Relaxed surfaces of IrZr2Pd2Cd2 (I4/mmm)

Miller indices refer to the conventional cell with roughly a = 3.3 Å, c = 23.2 Å. A slab's termination, or an adsorbate's site, needn't be the most stable one. Unless it was free, the lattice is the bulk crystal's, which may come from another functional.

A (001) slab (2 Cd, 1 Ir, 2 Pd and 2 Zr atoms), relaxed in r2SCAN:
7
Lattice="3.4009 0 0 0 3.4009 0 0 0 24.2804" pbc="T T F"
Cd 0 0 7.497
Pd 1.7 1.7 9.017
Zr 0 0 10.591
Ir 1.7 1.7 12.14
Zr 0 0 13.69
Pd 1.7 1.7 15.263
Cd 0 0 16.783
